Relaxed surfaces of Ca7Pd3O12 (C2)

Miller indices refer to the conventional cell with roughly a = 9.1 Å, b = 9.4 Å, c = 6.5 Å, beta = 89.9°. A slab's termination, or an adsorbate's site, needn't be the most stable one. Unless it was free, the lattice is the bulk crystal's, which may come from another functional.

A (11-1) slab (21 Ca, 36 O and 9 Pd atoms), relaxed in r2SCAN with the first 22 atoms held:
66
Lattice="6.5302 0 0 0.1752 9.1854 0 0 0 27.7374" pbc="T T F"
Ca 2.529 4.046 12.131
Ca 0.826 7.391 12.211
O 2.72 9.086 12.326
O 0.575 2.261 12.403
Ca 4.91 1.158 12.683
O 0.445 5.053 12.897
O 2.979 6.284 12.854
O 4.602 3.542 13.285
O 5.212 7.981 13.275
Pd 2.04 1.439 13.572
Ca 4.974 5.743 13.862
Pd 3.281 7.963 13.899
Pd 6.481 3.393 13.955
O 1.379 7.898 14.543
O 1.845 3.193 14.603
O 3.417 0.557 14.802
O 5.94 1.768 15.004
Ca 1.646 5.671 15.13
O 6.028 4.551 15.522
O 3.82 6.888 15.497
Ca 5.981 8.712 15.488
Ca 3.957 2.808 15.606
O 2.59 4.485 7.71
O 0.689 6.853 7.763
Ca 0.898 2.846 7.905
Ca 2.495 8.664 7.853
O 2.864 1.642 8.337
Ca 5.059 5.761 8.297
O 0.405 0.566 8.355
O 5.31 3.47 8.616
O 4.624 8.066 8.662
Pd 2.134 6.028 8.897
Ca 4.907 1.156 9.127
Pd 3.316 3.4 9.235
Pd 6.556 8.002 9.292
O 1.454 3.338 10.017
O 1.93 7.829 9.953
O 3.594 5.186 10.111
O 6.06 6.365 10.353
Ca 1.572 1.091 10.597
O 3.952 2.385 10.848
O 6.089 9.146 10.871
Ca 5.911 4.061 10.964
Ca 4.086 7.447 11.025
Ca 0.687 2.757 16.848
Ca 2.572 8.61 16.777
O 2.494 4.458 16.948
O 0.702 6.863 16.962
Ca 4.976 5.742 17.254
O 0.325 0.459 17.529
O 2.818 1.646 17.519
O 4.963 3.37 17.848
O 4.744 8.098 17.848
Pd 2.137 6.041 18.169
Ca 4.849 1.13 18.569
Pd 3.051 3.338 18.582
Pd 6.612 7.952 18.568
O 1.068 3.137 19.156
O 2.052 7.878 19.157
O 3.484 5.172 19.384
O 6.017 6.225 19.419
Ca 1.542 1.011 19.626
Ca 5.696 4.101 19.869
Ca 4.196 7.353 19.975
O 3.657 2.252 20.117
O 6.052 9.039 20.126

A (010) slab (21 Ca, 36 O and 9 Pd atoms), relaxed in r2SCAN with the first 22 atoms held:
66
Lattice="6.5019 0 0 -0.0795 9.1384 0 0 0 27.8152" pbc="T T F"
Ca 4.081 1.658 12.175
O 2.053 3.299 12.232
O 4.37 5.84 12.232
Ca 2.341 7.48 12.175
Ca -0.04 4.569 12.418
O 1.965 0.517 12.997
O 4.457 8.622 12.997
Pd 0 0 13.214
O 6.24 2.029 13.275
O 0.182 7.11 13.275
Ca 3.211 4.569 13.799
Pd 1.634 2.268 13.93
Pd 4.789 6.87 13.93
O 3.559 2.394 14.458
O 2.864 6.745 14.458
O 1.251 3.993 14.868
O 5.172 5.145 14.868
Ca 3.251 0 15.131
Ca 5.65 2.861 15.528
Ca 0.773 6.278 15.528
O 1.233 1.293 15.64
O 5.189 7.846 15.64
O 4.359 1.252 7.571
O 2.063 7.886 7.571
Ca 2.538 2.915 7.747
Ca 3.884 6.223 7.747
Ca 0 0 8.119
O 4.498 4.104 8.316
Pd -0.04 4.569 8.308
O 1.925 5.035 8.316
O 0.342 2.474 8.482
O 6.081 6.665 8.482
Ca 3.251 0 9.109
Pd 4.905 2.31 9.198
Pd 1.518 6.828 9.198
O 2.999 2.194 9.826
O 3.424 6.944 9.826
O 5.279 0.563 10.095
O 1.144 8.576 10.095
Ca 3.211 4.569 10.566
O 5.316 3.252 10.942
O 1.106 5.887 10.942
Ca 0.8 1.747 10.957
Ca 5.622 7.392 10.957
O 4.294 1.257 16.876
Ca 2.396 2.88 16.863
Ca 4.027 6.258 16.863
O 2.128 7.882 16.876
Ca 0 0 17.161
O 4.476 4.08 17.645
O 1.947 5.059 17.645
O 0.127 2.531 17.847
O 6.296 6.608 17.847
Pd -0.04 4.569 17.859
Ca 3.251 0 18.638
Pd 4.747 2.314 18.591
Pd 1.675 6.824 18.591
O 2.779 2.276 19.145
O 3.644 6.862 19.145
O 5.311 0.539 19.377
O 1.111 8.6 19.377
Ca 3.211 4.569 19.727
Ca 0.603 1.835 19.985
Ca 5.82 7.303 19.985
O 5.251 3.301 20.222
O 1.172 5.837 20.222

A (110) slab (14 Ca, 24 O and 6 Pd atoms), relaxed in r2SCAN with the first 17 atoms held:
44
Lattice="6.5019 0 0 -0.0397 6.5301 0 0 0 27.47" pbc="T T F"
Pd 4.868 3.455 11.543
O 2.943 3.744 12.002
O 5.269 5.359 12.042
Ca 0.04 0.765 12.129
O 2.092 6.273 12.906
Ca 3.291 1.751 13.095
Ca 0.852 4.182 13.084
O 5.251 2.918 13.431
Ca 4.121 5.084 14.039
O 1.33 2.111 14.254
O 6.28 6.129 14.544
Pd 1.713 0.235 14.831
O 3.638 0.7 15.11
O 2.005 4.872 15.429
Ca 5.729 1.791 15.525
Pd 0.04 4.666 15.95
O 4.576 4.149 16.167
Ca 4.077 5.268 7.849
O 1.021 2.035 7.943
O 6.172 6.035 8.115
Pd 1.561 0.249 8.36
O 3.492 0.753 8.497
O 2.05 4.859 8.947
Ca 5.573 1.652 9.072
Pd 0.055 4.502 9.379
O 4.591 3.947 9.563
Ca 2.405 2.69 9.764
O 1.341 0.623 10.245
O 0.269 3.131 10.906
Ca 3.195 5.891 10.893
O 4.459 1.498 11.117
Ca 2.522 2.733 16.46
O 1.321 0.767 16.663
O 0.327 3.284 17.383
Ca 3.348 6.019 17.414
O 4.494 1.615 17.625
Pd 4.975 3.532 18.132
Ca 0.126 0.932 18.546
O 2.999 3.65 18.649
O 5.459 5.445 18.628
Ca 0.97 4.516 19.339
O 2.061 0.078 19.367
Ca 3.553 1.693 19.736
O 5.682 2.752 19.833
